Relaxed point defects in Bi2W3Te2O16 (C2/c)

Each is one defect in a periodic cell, named by the atoms that it adds and removes. Nearby atoms may have rearranged, and its site needn't be the most stable one. Unless it was free, the lattice is the bulk crystal's, which may come from another functional.

F in place of one O atom (Bi8FO63Te8W12, charge +1), loosely relaxed in r2SCAN:
92
Lattice="-10.7284 2.7849 0.0212 0 -11.1396 0 3.4697 -2.7849 10.7069" pbc="T T T"
O -4.251 -4.902 0.124
O -4.244 0.672 0.095
O -6.737 -6.247 0.307
O -6.726 -0.661 0.327
W -2.99 -6.358 0.37
W -2.977 -0.777 0.39
O -8.73 -7.973 1.083
O -8.703 -2.407 1.098
O -1.93 -10.274 1.338
O -1.836 -7.481 1.313
O -1.915 -4.709 1.334
O -1.825 -1.912 1.299
Bi -5.876 -4.581 1.721
Te -9.832 -4.502 1.714
Bi -5.869 1.021 1.701
Te -9.814 1.072 1.69
O -4.095 -6.197 2.201
O -4.08 -0.621 2.19
O -8.177 -5.039 2.393
O -8.154 0.579 2.396
O 0.097 -8.834 2.578
O 0.117 -3.267 2.563
W -1.821 -9.127 2.691
W -1.8 -3.565 2.685
O -3.726 -8.821 2.801
O -3.721 -3.265 2.774
O -6.187 -7.802 3.001
O -6.172 -2.224 3.013
O 0.465 -11.768 3.131
O 0.478 -6.218 3.185
Bi -8.485 -7.388 3.666
Te -4.536 -7.259 3.689
Bi -8.485 -1.815 3.665
Te -4.502 -1.709 3.672
O -1.702 -10.292 4.011
O -1.789 -7.493 4.039
O -1.69 -4.722 4.013
O -1.799 -1.927 3.99
O -5.646 -5.243 4.31
O -5.612 0.367 4.319
W -0.633 -6.393 5.01
W -0.636 -0.832 4.978
O -7.618 -3.493 5.058
O -7.543 -9.033 5.152
O 0.632 -10.529 5.255
O 0.636 -4.945 5.268
O -7.895 -6.226 5.488
O -7.86 -0.632 5.463
O 0.377 -2.109 5.648
W -6.617 -10.391 5.755
O 0.333 -7.662 5.753
W -6.617 -4.753 5.754
O -1.668 -11.587 6.378
O -1.647 -5.895 6.417
O -5.278 -9.3 6.727
O -5.574 -6.446 6.723
O -5.438 -3.678 6.692
O -5.509 -0.88 6.701
Te -3.137 -9.493 6.945
Bi 1.317 -9.371 7.02
Te -2.728 -3.876 7.037
Bi 1.184 -3.773 7.054
F -1.25 -9.047 7.597
O -7.724 -4.948 7.574
O -7.647 0.597 7.608
O -1.063 -3.375 7.73
O -3.548 -7.889 7.912
O -3.525 -2.331 7.963
O -7.37 -7.909 8.112
W -5.486 -7.557 8.096
O -7.33 -2.328 8.137
W -5.428 -2.013 8.07
O 0.924 -11.765 8.332
O 0.934 -6.069 8.357
O -3.264 -10.533 8.474
O -3.175 -4.946 8.523
Bi -1.366 -12.111 9.015
Te 2.576 -6.642 9.036
Te 2.568 -12.277 9.054
Bi -1.36 -6.452 9.087
O -5.456 -9.194 9.41
O -5.35 -6.407 9.415
O -5.434 -3.648 9.408
O -5.35 -0.848 9.396
O 1.47 -8.668 9.639
O 1.5 -3.104 9.655
O -0.524 -10.389 10.338
W -4.271 -10.312 10.357
O -0.53 -4.817 10.379
W -4.247 -4.727 10.367
O -2.998 -11.736 10.608
O -2.984 -6.171 10.638

F in place of one O atom (Bi8FO63Te8W12, charge -1), loosely relaxed in r2SCAN:
92
Lattice="-10.7284 2.7849 0.0212 0 -11.1396 0 3.4697 -2.7849 10.7069" pbc="T T T"
O -4.204 -4.889 0.156
O -4.247 0.666 0.158
O -6.716 -6.25 0.32
O -6.762 -0.714 0.322
W -2.955 -6.353 0.412
W -2.981 -0.782 0.42
O -8.7 -7.996 1.033
O -8.78 -2.444 1.049
O -1.804 -1.908 1.33
O -1.914 -10.277 1.374
O -1.82 -7.486 1.378
O -1.912 -4.702 1.381
Bi -5.875 -4.583 1.703
Te -9.857 -4.486 1.695
Bi -5.9 0.962 1.714
Te -9.842 1.074 1.678
O -4.082 -6.201 2.237
O -4.079 -0.615 2.256
O -8.192 -4.991 2.372
O -8.189 0.546 2.353
O 0.092 -8.826 2.608
O 0.102 -3.252 2.585
W -1.827 -9.125 2.72
W -1.823 -3.547 2.729
O -3.738 -8.828 2.82
O -3.732 -3.248 2.808
O -6.2 -7.777 3.032
O -6.19 -2.228 3.015
O 0.445 -11.764 3.135
O 0.432 -6.207 3.163
Bi -8.51 -7.36 3.666
Te -4.537 -7.269 3.716
Bi -8.499 -1.833 3.689
Te -4.545 -1.689 3.725
O -1.808 -1.924 4.004
O -1.727 -10.285 4.055
O -1.822 -7.494 4.063
O -1.707 -4.711 4.056
O -5.628 -5.203 4.303
O -5.679 0.308 4.291
O -7.753 -9.146 4.926
W -0.635 -6.409 5.021
O -7.651 -3.521 5.037
W -0.606 -0.842 4.98
O 0.596 -10.518 5.277
O 0.622 -4.964 5.272
O -7.875 -6.229 5.479
O -7.923 -0.707 5.494
W -6.715 -10.34 5.701
O 0.361 -7.677 5.705
W -6.626 -4.77 5.74
O 0.37 -2.125 5.666
O -1.675 -11.614 6.392
O -1.619 -5.927 6.451
O -5.672 -9.168 6.625
O -5.563 -6.379 6.695
O -5.475 -3.634 6.674
O -5.593 -0.842 6.709
Te -2.809 -9.696 6.78
Te -2.732 -3.887 7.04
Bi 1.285 -9.359 7.111
Bi 1.219 -3.811 7.086
O -7.777 0.631 7.544
O -7.743 -4.917 7.583
O -3.598 -8.002 7.707
O -1.076 -3.398 7.746
O -3.528 -2.31 7.913
W -5.376 -7.59 7.989
W -5.429 -2.003 8.03
F -0.554 -8.475 8.209
O -7.358 -7.854 8.161
O -7.354 -2.3 8.169
O 0.931 -11.66 8.375
O 0.962 -6.057 8.468
O -3.221 -4.941 8.507
O -3.037 -10.482 8.559
Te 2.605 -12.189 9.012
Bi -1.369 -12.086 9.064
Te 2.636 -6.638 9.079
Bi -1.273 -6.511 9.06
O -5.407 -9.24 9.34
O -5.288 -6.464 9.371
O -5.462 -3.66 9.385
O -5.294 -0.851 9.367
O 1.607 -8.729 9.748
O 1.458 -3.129 9.673
W -4.219 -10.315 10.3
W -4.276 -4.787 10.334
O -0.491 -10.397 10.407
O -0.544 -4.831 10.474
O -2.978 -11.78 10.636
O -3.006 -6.192 10.65

F in place of one O atom (Bi8FO63Te8W12, atomic moments summing to 1 μB), loosely relaxed in r2SCAN:
92
Lattice="-10.7284 2.7849 0.0212 0 -11.1396 0 3.4697 -2.7849 10.7069" pbc="T T T"
O -4.261 -4.904 0.085
O -4.249 0.655 0.113
O -6.74 -6.262 0.335
W -3.034 -6.319 0.344
O -6.736 -0.695 0.323
W -3.009 -0.812 0.387
O -8.731 -8.003 1.067
O -8.717 -2.429 1.084
O -1.827 -7.5 1.27
O -1.924 -4.726 1.343
O -1.845 -1.941 1.315
O -1.935 -10.32 1.383
Te -9.753 -4.458 1.683
Bi -5.877 -4.541 1.733
Bi -5.853 1.029 1.734
Te -9.831 1.105 1.684
O -4.087 -6.204 2.179
O -4.1 -0.64 2.206
O -8.107 -4.961 2.403
O -8.181 0.598 2.386
W -1.766 -8.975 2.507
O 0.185 -8.809 2.571
O 0.098 -3.244 2.567
W -1.807 -3.559 2.68
O -3.775 -8.856 2.786
O -3.719 -3.258 2.806
O -6.196 -7.81 2.996
O -6.176 -2.249 3.024
O 0.424 -11.748 3.14
O 0.479 -6.184 3.14
Bi -8.491 -7.364 3.681
Te -4.514 -7.316 3.656
Bi -8.474 -1.79 3.702
Te -4.521 -1.696 3.702
O -1.782 -7.511 4.002
O -1.691 -4.721 4.012
O -1.798 -1.913 4.023
F -1.755 -10.267 4.072
O -5.659 -5.184 4.298
O -5.657 0.328 4.307
W -0.621 -6.389 4.973
W -0.603 -0.84 4.984
O -7.646 -9.078 5.061
O -7.651 -3.482 5.072
O 0.616 -10.506 5.243
O 0.624 -4.941 5.265
O -7.888 -6.215 5.478
O -7.886 -0.66 5.508
O 0.377 -7.654 5.668
W -6.636 -4.754 5.741
O 0.38 -2.104 5.672
W -6.635 -10.338 5.753
O -1.619 -11.508 6.399
O -1.635 -5.951 6.396
O -5.461 -9.227 6.686
O -5.562 -6.424 6.708
O -5.455 -3.658 6.689
O -5.551 -0.86 6.71
Te -2.738 -9.44 7.026
Bi 1.221 -9.351 7.046
Te -2.749 -3.856 7.025
Bi 1.245 -3.827 7.094
O -7.73 -4.947 7.58
O -7.706 0.612 7.593
O -1.082 -8.909 7.706
O -1.082 -3.371 7.717
O -3.536 -7.885 7.928
O -3.534 -2.317 7.934
W -5.45 -7.581 8.042
O -7.364 -7.891 8.147
O -7.364 -2.322 8.146
W -5.464 -2.015 8.05
O 0.913 -6.099 8.339
O 0.916 -11.715 8.35
O -3.171 -10.512 8.512
O -3.193 -4.945 8.501
Te 2.574 -12.228 9.04
Bi -1.389 -12.145 9.012
Bi -1.411 -6.525 8.988
Te 2.546 -6.685 9.051
O -5.434 -9.227 9.392
O -5.345 -6.436 9.388
O -5.44 -3.657 9.396
O -5.331 -0.866 9.389
O 1.471 -8.62 9.608
O 1.474 -3.135 9.668
O -0.509 -10.392 10.337
W -4.254 -10.323 10.344
W -4.258 -4.749 10.344
O -0.544 -4.851 10.377
O -2.983 -11.759 10.621
O -3.004 -6.201 10.609

F in place of one O atom (Bi8FO63Te8W12, charge +1), loosely relaxed in HSE06:
92
Lattice="-10.7284 2.7849 0.0212 0 -11.1396 0 3.4697 -2.7849 10.7069" pbc="T T T"
O -4.263 -4.902 0.12
O -4.255 0.675 0.089
O -6.742 -6.261 0.311
O -6.728 -0.673 0.327
W -2.987 -6.349 0.374
W -2.975 -0.769 0.393
O -8.73 -7.989 1.066
O -8.698 -2.42 1.079
O -1.951 -10.258 1.346
O -1.845 -7.466 1.316
O -1.936 -4.691 1.341
O -1.83 -1.895 1.3
Bi -5.899 -4.608 1.692
Te -9.84 -4.492 1.725
Bi -5.891 0.997 1.671
Te -9.82 1.082 1.698
O -4.104 -6.199 2.188
O -4.088 -0.623 2.176
O -8.183 -5.029 2.368
O -8.157 0.589 2.368
O 0.105 -3.251 2.539
O 0.084 -8.818 2.556
W -1.82 -9.118 2.691
W -1.796 -3.554 2.685
O -3.711 -8.806 2.822
O -3.705 -3.251 2.791
O -6.173 -7.796 3.027
O -6.16 -2.216 3.039
O 0.475 -11.771 3.144
O 0.487 -6.22 3.2
Bi -8.453 -7.419 3.689
Te -4.522 -7.251 3.678
Bi -8.455 -1.846 3.692
Te -4.485 -1.703 3.659
O -1.681 -10.274 4.006
O -1.783 -7.474 4.031
O -1.667 -4.705 4.006
O -1.79 -1.911 3.984
O -5.64 -5.259 4.335
O -5.604 0.356 4.351
W -0.635 -6.387 5.004
W -0.633 -0.825 4.974
O -7.529 -9.041 5.148
O -7.607 -3.506 5.055
O 0.653 -10.533 5.254
O 0.651 -4.953 5.276
O -7.908 -6.224 5.48
O -7.872 -0.632 5.458
O 0.371 -2.105 5.643
W -6.621 -10.402 5.761
O 0.319 -7.657 5.751
W -6.612 -4.762 5.759
O -1.663 -11.567 6.354
O -1.653 -5.887 6.39
O -5.283 -9.321 6.744
O -5.596 -6.462 6.73
O -5.445 -3.694 6.698
O -5.532 -0.895 6.713
Te -3.168 -9.507 6.957
Bi 1.293 -9.343 6.981
Te -2.744 -3.886 7.046
Bi 1.151 -3.749 7.029
F -1.288 -9.048 7.564
O -7.734 -4.949 7.557
O -7.658 0.603 7.597
O -1.074 -3.383 7.698
O -3.566 -7.898 7.893
O -3.539 -2.346 7.944
O -7.36 -7.922 8.139
W -5.49 -7.565 8.1
W -5.429 -2.023 8.075
O -7.318 -2.346 8.16
O 0.926 -11.769 8.361
O 0.939 -6.084 8.38
O -3.273 -10.534 8.487
O -3.164 -4.942 8.538
Te 2.572 -12.283 9.047
Bi -1.335 -12.081 9.039
Te 2.583 -6.655 9.025
Bi -1.338 -6.433 9.11
O -5.45 -9.203 9.415
O -5.329 -6.419 9.41
O -5.424 -3.663 9.406
O -5.332 -0.866 9.396
O 1.471 -8.656 9.661
O 1.5 -3.085 9.676
O -0.518 -10.374 10.337
W -4.274 -10.32 10.356
O -0.521 -4.802 10.377
W -4.247 -4.734 10.365
O -2.985 -11.734 10.612
O -2.972 -6.172 10.642

F in place of one O atom (Bi8FO63Te8W12, atomic moments summing to 0.7 μB), relaxed in HSE06:
92
Lattice="-10.7284 2.7849 0.0212 0 -11.1396 0 3.4697 -2.7849 10.7069" pbc="T T T"
O -4.238 -4.911 0.128
O -4.264 0.648 0.134
O -6.732 -6.257 0.313
O -6.752 -0.708 0.325
W -2.974 -6.36 0.402
W -2.986 -0.792 0.411
O -8.719 -7.978 1.035
O -8.744 -2.449 1.036
O -1.944 -10.259 1.37
O -1.829 -7.468 1.36
O -1.94 -4.688 1.378
O -1.819 -1.891 1.353
Bi -5.909 -4.601 1.675
Te -9.855 -4.478 1.712
Bi -5.919 0.954 1.682
Te -9.865 1.083 1.72
O -4.096 -6.196 2.206
O -4.098 -0.62 2.221
O -8.195 0.578 2.345
O -8.19 -4.988 2.353
O 0.08 -8.81 2.576
O 0.087 -3.241 2.578
W -1.823 -9.112 2.704
W -1.826 -3.544 2.715
O -3.721 -8.805 2.83
O -3.713 -3.226 2.838
O -6.185 -7.775 3.05
O -6.18 -2.221 3.046
O 0.456 -11.765 3.181
O 0.453 -6.207 3.182
Bi -8.47 -7.384 3.706
Te -4.523 -7.251 3.691
Bi -8.468 -1.851 3.714
Te -4.533 -1.675 3.705
O -1.701 -10.258 4.04
O -1.808 -7.468 4.047
O -1.688 -4.691 4.042
O -1.784 -1.891 4.042
O -5.625 -5.223 4.327
O -5.661 0.309 4.321
O -7.687 -9.114 4.996
W -0.634 -6.397 5.007
O -7.635 -3.521 5.049
W -0.622 -0.797 4.995
O 0.633 -10.499 5.278
O 0.635 -4.956 5.276
O -7.882 -6.223 5.483
O -7.927 -0.676 5.484
W -6.686 -10.355 5.723
O 0.341 -7.668 5.713
W -6.615 -4.766 5.746
O 0.346 -2.063 5.715
O -1.662 -11.479 6.405
O -1.631 -5.916 6.417
O -5.561 -9.23 6.655
O -5.578 -6.418 6.712
O -5.466 -3.66 6.683
O -5.579 -0.87 6.715
Te -2.922 -9.629 6.866
Te -2.737 -3.908 7.044
Bi 1.291 -9.331 7.066
Bi 1.182 -3.78 7.052
O -7.724 -4.931 7.574
O -7.746 0.621 7.55
O -1.08 -3.399 7.707
O -3.588 -7.987 7.765
O -3.537 -2.34 7.898
F -0.796 -8.676 8.015
W -5.42 -7.593 8.021
W -5.422 -2.019 8.043
O -7.342 -7.897 8.165
O -7.33 -2.322 8.185
O 0.945 -11.692 8.401
O 0.957 -6.113 8.431
O -3.06 -10.484 8.531
O -3.186 -4.955 8.523
Te 2.61 -12.233 9.02
Bi -1.324 -12.087 9.075
Te 2.628 -6.65 9.053
Bi -1.286 -6.528 9.062
O -5.407 -9.257 9.351
O -5.278 -6.477 9.376
O -5.433 -3.679 9.381
O -5.273 -0.871 9.372
O 1.534 -8.696 9.72
O 1.471 -3.118 9.694
W -4.245 -10.325 10.335
W -4.257 -4.775 10.337
O -0.496 -10.406 10.399
O -0.511 -4.842 10.43
O -2.969 -11.756 10.627
O -2.978 -6.191 10.635

F in place of one O atom (Bi8FO63Te8W12, charge -1), relaxed in HSE06:
92
Lattice="-10.7284 2.7849 0.0212 0 -11.1396 0 3.4697 -2.7849 10.7069" pbc="T T T"
O -4.217 -4.887 0.155
O -4.262 0.665 0.161
O -6.725 -6.254 0.314
O -6.77 -0.726 0.32
W -2.955 -6.344 0.419
W -2.982 -0.774 0.423
O -8.7 -8.004 1.004
O -8.778 -2.457 1.025
O -1.811 -1.889 1.341
O -1.937 -10.254 1.375
O -1.83 -7.468 1.384
O -1.939 -4.684 1.388
Bi -5.904 -4.603 1.673
Te -9.865 -4.479 1.705
Bi -5.929 0.929 1.686
Te -9.859 1.083 1.689
O -4.094 -6.202 2.223
O -4.086 -0.614 2.248
O -8.198 -4.981 2.346
O -8.2 0.558 2.323
O 0.08 -8.812 2.588
O 0.087 -3.238 2.565
W -1.825 -9.117 2.72
W -1.824 -3.535 2.73
O -3.724 -8.811 2.842
O -3.718 -3.228 2.838
O -6.18 -2.219 3.046
O 0.454 -11.765 3.147
O -6.189 -7.771 3.061
O 0.441 -6.211 3.176
Bi -8.48 -7.391 3.691
Te -4.525 -7.259 3.704
Bi -8.471 -1.86 3.716
Te -4.535 -1.675 3.719
O -1.702 -10.273 4.047
O -1.686 -4.694 4.049
O -1.795 -1.906 4.007
O -1.814 -7.479 4.055
O -5.621 -5.217 4.325
O -5.674 0.294 4.317
O -7.745 -9.16 4.919
W -0.634 -6.407 5.012
O -7.646 -3.534 5.034
W -0.603 -0.835 4.979
O 0.615 -10.524 5.276
O 0.636 -4.974 5.28
O -7.885 -6.228 5.469
O -7.938 -0.704 5.489
W -6.714 -10.348 5.704
O 0.347 -7.678 5.706
W -6.623 -4.779 5.741
O 0.361 -2.117 5.671
O -1.666 -11.594 6.377
O -1.627 -5.93 6.423
O -5.688 -9.176 6.629
O -5.589 -6.39 6.705
O -5.485 -3.651 6.678
O -5.61 -0.858 6.716
Te -2.805 -9.696 6.801
Te -2.744 -3.91 7.045
Bi 1.278 -9.341 7.081
Bi 1.189 -3.788 7.062
O -7.788 0.635 7.528
O -7.76 -4.913 7.568
O -3.628 -8.02 7.69
O -1.085 -3.417 7.709
O -3.54 -2.335 7.881
W -5.39 -7.597 7.992
W -5.426 -2.014 8.03
F -0.532 -8.452 8.21
O -7.352 -7.867 8.182
O -7.338 -2.312 8.188
O 0.936 -11.66 8.396
O 0.974 -6.056 8.496
O -3.214 -4.949 8.516
O -3.032 -10.484 8.573
Te 2.608 -12.2 9
Bi -1.351 -12.055 9.099
Te 2.647 -6.642 9.067
Bi -1.242 -6.498 9.079
O -5.401 -9.258 9.332
O -5.269 -6.482 9.369
O -5.451 -3.678 9.376
O -5.267 -0.874 9.362
O 1.453 -3.116 9.691
O 1.6 -8.709 9.772
W -4.22 -10.318 10.294
W -4.277 -4.797 10.328
O -0.487 -10.383 10.405
O -0.536 -4.818 10.475
O -2.964 -11.774 10.646
O -2.994 -6.191 10.652

Sb in place of one Te atom (Bi8O64SbTe7W12, charge -1), loosely relaxed in r2SCAN:
92
Lattice="-10.7284 2.7849 0.0212 0 -11.1396 0 3.4697 -2.7849 10.7069" pbc="T T T"
O -4.258 -4.939 0.104
O -4.262 0.632 0.117
O -6.717 -0.731 0.337
W -2.993 -6.381 0.389
O -6.724 -6.287 0.358
W -3.016 -0.822 0.365
O -8.705 -8.057 1.066
O -8.72 -2.434 1.088
O -1.913 -10.268 1.328
O -1.808 -7.482 1.319
O -1.919 -4.709 1.33
O -1.821 -1.914 1.317
Bi -5.873 -4.574 1.694
Te -9.822 -4.473 1.683
Bi -5.874 0.971 1.712
Te -9.799 1.11 1.659
O -4.071 -6.191 2.218
O -4.065 -0.624 2.229
O -8.166 -4.993 2.37
O -8.163 0.543 2.366
O 0.111 -8.815 2.569
O 0.106 -3.238 2.556
W -1.804 -9.132 2.677
W -1.795 -3.544 2.663
O -3.711 -8.818 2.796
O -3.716 -3.249 2.791
O -6.166 -7.788 3.026
O -6.172 -2.209 3.016
O 0.48 -11.761 3.128
O 0.46 -6.185 3.139
Bi -8.473 -7.366 3.682
Te -4.508 -7.262 3.704
Bi -8.467 -1.791 3.68
Te -4.508 -1.7 3.703
O -1.683 -10.292 4.006
O -1.797 -7.471 4.008
O -1.694 -4.699 4.007
O -1.795 -1.914 4.024
O -5.615 -5.219 4.314
O -5.613 0.35 4.334
O -7.637 -9.077 5.029
W -0.63 -6.373 4.965
O -7.622 -3.497 5.041
W -0.61 -0.826 4.977
O 0.626 -10.501 5.248
O 0.629 -4.931 5.247
O -7.882 -6.205 5.468
O -7.876 -0.654 5.485
O 0.365 -7.648 5.646
O 0.41 -2.103 5.631
W -6.635 -4.775 5.742
W -6.631 -10.325 5.755
O -1.582 -11.554 6.422
O -1.635 -5.93 6.404
O -5.499 -9.211 6.717
O -5.556 -6.414 6.716
O -5.47 -3.658 6.705
O -5.565 -0.858 6.721
Sb -2.736 -9.436 6.975
Te -2.746 -3.882 7.031
Bi 1.147 -9.338 7.083
Bi 1.209 -3.766 7.05
O -7.73 -4.942 7.572
O -7.741 0.635 7.57
O -1.083 -3.354 7.689
O -1.028 -8.848 7.775
O -3.537 -2.32 7.931
O -3.569 -7.847 7.989
W -5.452 -2.023 8.049
W -5.422 -7.558 8.066
O -7.365 -7.876 8.172
O -7.372 -2.318 8.16
O 0.9 -11.671 8.337
O 0.897 -6.158 8.347
O -3.187 -4.949 8.512
O -3.172 -10.506 8.585
Te 2.558 -12.195 9.023
Bi -1.431 -12.093 9.036
Bi -1.401 -6.67 8.953
Te 2.56 -6.662 9.032
O -5.445 -9.214 9.432
O -5.391 -6.398 9.411
O -5.434 -3.649 9.417
O -5.338 -0.871 9.388
O 1.447 -3.152 9.635
O 1.469 -8.715 9.652
W -4.238 -10.325 10.319
W -4.257 -4.775 10.345
O -0.526 -10.439 10.417
O -0.537 -4.878 10.401
O -3 -11.809 10.649
O -3.027 -6.24 10.601

Sb in place of one Te atom (Bi8O64SbTe7W12, charge +1), loosely relaxed in r2SCAN:
92
Lattice="-10.7284 2.7849 0.0212 0 -11.1396 0 3.4697 -2.7849 10.7069" pbc="T T T"
O -4.294 -4.928 0.1
O -4.28 0.625 0.134
W -3.015 -6.336 0.345
O -6.739 -6.29 0.411
W -3.011 -0.837 0.359
O -6.715 -0.703 0.359
O -8.754 -8.026 1.125
O -8.672 -2.45 1.122
O -1.94 -10.243 1.26
O -1.821 -7.443 1.286
O -1.934 -4.715 1.309
O -1.815 -1.921 1.287
Bi -5.842 -4.556 1.739
Te -9.809 -4.529 1.731
Te -9.855 1.116 1.734
Bi -5.865 0.966 1.769
O -4.111 -6.169 2.204
O -4.057 -0.642 2.206
O -8.206 0.589 2.446
O -8.189 -5.112 2.478
W -1.87 -9.075 2.58
O 0.066 -8.829 2.561
W -1.824 -3.561 2.65
O 0.082 -3.257 2.583
O -3.771 -8.771 2.731
O -3.745 -3.276 2.735
O -6.216 -7.762 3.037
O -6.186 -2.216 2.993
O 0.381 -11.779 3.218
O 0.471 -6.189 3.153
Bi -8.44 -7.334 3.685
Te -4.55 -7.224 3.701
Bi -8.501 -1.79 3.651
Te -4.514 -1.724 3.681
O -1.778 -10.221 3.922
O -1.808 -7.45 4.009
O -1.724 -4.698 4.001
O -1.872 -1.882 3.967
O -5.64 -5.237 4.314
O -5.575 0.267 4.3
W -0.808 -0.686 4.931
W -0.65 -6.361 4.958
O -7.588 -3.458 5.086
O 0.515 -10.472 5.253
O -7.331 -9.003 5.263
O 0.599 -4.866 5.25
O -7.864 -0.555 5.419
O -7.905 -6.199 5.478
O 0.387 -7.594 5.65
W -6.627 -4.757 5.769
O 0.041 -1.913 5.843
W -6.534 0.67 5.777
O -2.103 -11.249 6.219
O -1.656 -5.907 6.399
O -4.845 -9.396 6.566
O -5.502 -6.471 6.7
O -5.419 -3.709 6.722
O -5.471 -0.927 6.715
Bi 1.123 -9.325 7.009
Te -2.719 -3.923 7.021
Sb -2.921 -9.597 7.111
Bi 1.125 -3.799 7.104
O -1.148 -8.965 7.428
O -7.716 -4.941 7.57
O -7.496 0.576 7.625
O -1.046 -3.502 7.756
O -3.455 -7.869 8.004
O -3.476 -2.371 7.985
O -7.214 -7.973 8.081
W -5.352 -7.549 8.092
O -7.303 -2.311 8.137
W -5.383 -2.055 8.097
O 0.936 -5.99 8.24
O 1.011 -11.713 8.317
O -3.184 -4.985 8.508
O -3.177 -10.631 8.669
Te 2.653 -12.254 9.011
Bi -1.465 -6.587 8.965
Te 2.554 -6.601 8.982
Bi -1.367 -12.112 9.108
O -5.352 -9.243 9.387
O -5.348 -6.401 9.411
O -5.423 -3.667 9.43
O -5.312 -0.898 9.425
O 1.403 -8.652 9.597
O 1.435 -3.146 9.613
O -0.527 -10.418 10.362
W -4.24 -10.347 10.41
O -0.537 -4.887 10.378
W -4.237 -4.756 10.381
O -2.996 -6.218 10.599
O -2.971 -11.792 10.71

Sb in place of one Te atom (Bi8O64SbTe7W12, atomic moments summing to 0.8 μB), loosely relaxed in r2SCAN:
92
Lattice="-10.7284 2.7849 0.0212 0 -11.1396 0 3.4697 -2.7849 10.7069" pbc="T T T"
O -4.263 -4.938 0.096
O -4.262 0.634 0.127
O -6.727 -0.722 0.341
W -3.006 -6.379 0.372
O -6.737 -6.299 0.36
W -3.007 -0.822 0.376
O -8.736 -8.047 1.087
O -8.722 -2.448 1.075
O -1.918 -10.273 1.335
O -1.825 -7.48 1.316
O -1.919 -4.713 1.331
O -1.816 -1.915 1.32
Bi -5.878 -4.577 1.694
Te -9.824 -4.478 1.687
Bi -5.877 0.975 1.725
Te -9.825 1.109 1.691
O -4.083 -6.189 2.205
O -4.068 -0.627 2.222
O -8.175 -5.012 2.383
O -8.18 0.563 2.389
O 0.096 -8.812 2.571
O 0.099 -3.243 2.577
W -1.818 -9.113 2.663
W -1.803 -3.556 2.665
O -3.728 -8.808 2.785
O -3.719 -3.253 2.782
O -6.178 -7.785 3.025
O -6.176 -2.22 3.004
O 0.459 -6.182 3.139
O 0.447 -11.763 3.166
Bi -8.465 -7.355 3.679
Te -4.518 -7.252 3.696
Bi -8.476 -1.789 3.671
Te -4.516 -1.712 3.693
O -1.721 -10.257 4.016
O -1.802 -7.465 4.025
O -1.706 -4.699 4.014
O -1.804 -1.893 4.026
O -5.622 -5.211 4.307
O -5.63 0.336 4.315
W -0.624 -6.369 4.972
W -0.655 -0.77 4.968
O -7.596 -9.049 5.082
O -7.621 -3.484 5.052
O 0.609 -10.476 5.24
O 0.623 -4.905 5.239
O -7.879 -6.205 5.466
O -7.892 -0.626 5.473
O 0.387 -7.631 5.651
W -6.629 -4.761 5.74
O 0.315 -2.022 5.721
W -6.615 -10.343 5.752
O -1.705 -11.408 6.399
O -1.614 -5.918 6.417
O -5.368 -9.268 6.686
O -5.553 -6.438 6.695
O -5.456 -3.668 6.701
O -5.56 -0.875 6.715
Te -2.734 -3.882 7.028
Sb -2.724 -9.503 7.064
Bi 1.206 -9.343 7.058
Bi 1.21 -3.776 7.056
O -7.72 -4.946 7.574
O -7.704 0.616 7.58
O -1.019 -8.86 7.696
O -1.077 -3.359 7.713
O -3.527 -7.873 7.928
O -3.531 -2.328 7.936
W -5.421 -7.584 8.036
O -7.332 -7.917 8.128
W -5.444 -2.03 8.053
O -7.363 -2.324 8.154
O 0.921 -11.687 8.349
O 0.908 -6.126 8.336
O -3.174 -4.952 8.511
O -3.179 -10.572 8.59
Te 2.573 -12.226 9.029
Bi -1.402 -12.142 9.044
Te 2.562 -6.658 9.03
Bi -1.394 -6.61 8.97
O -5.419 -9.237 9.409
O -5.335 -6.438 9.38
O -5.433 -3.668 9.404
O -5.341 -0.885 9.4
O 1.46 -8.708 9.639
O 1.452 -3.136 9.642
W -4.251 -4.772 10.345
O -0.534 -10.436 10.39
W -4.259 -10.346 10.352
O -0.529 -4.875 10.398
O -3.008 -6.228 10.601
O -3 -11.807 10.652
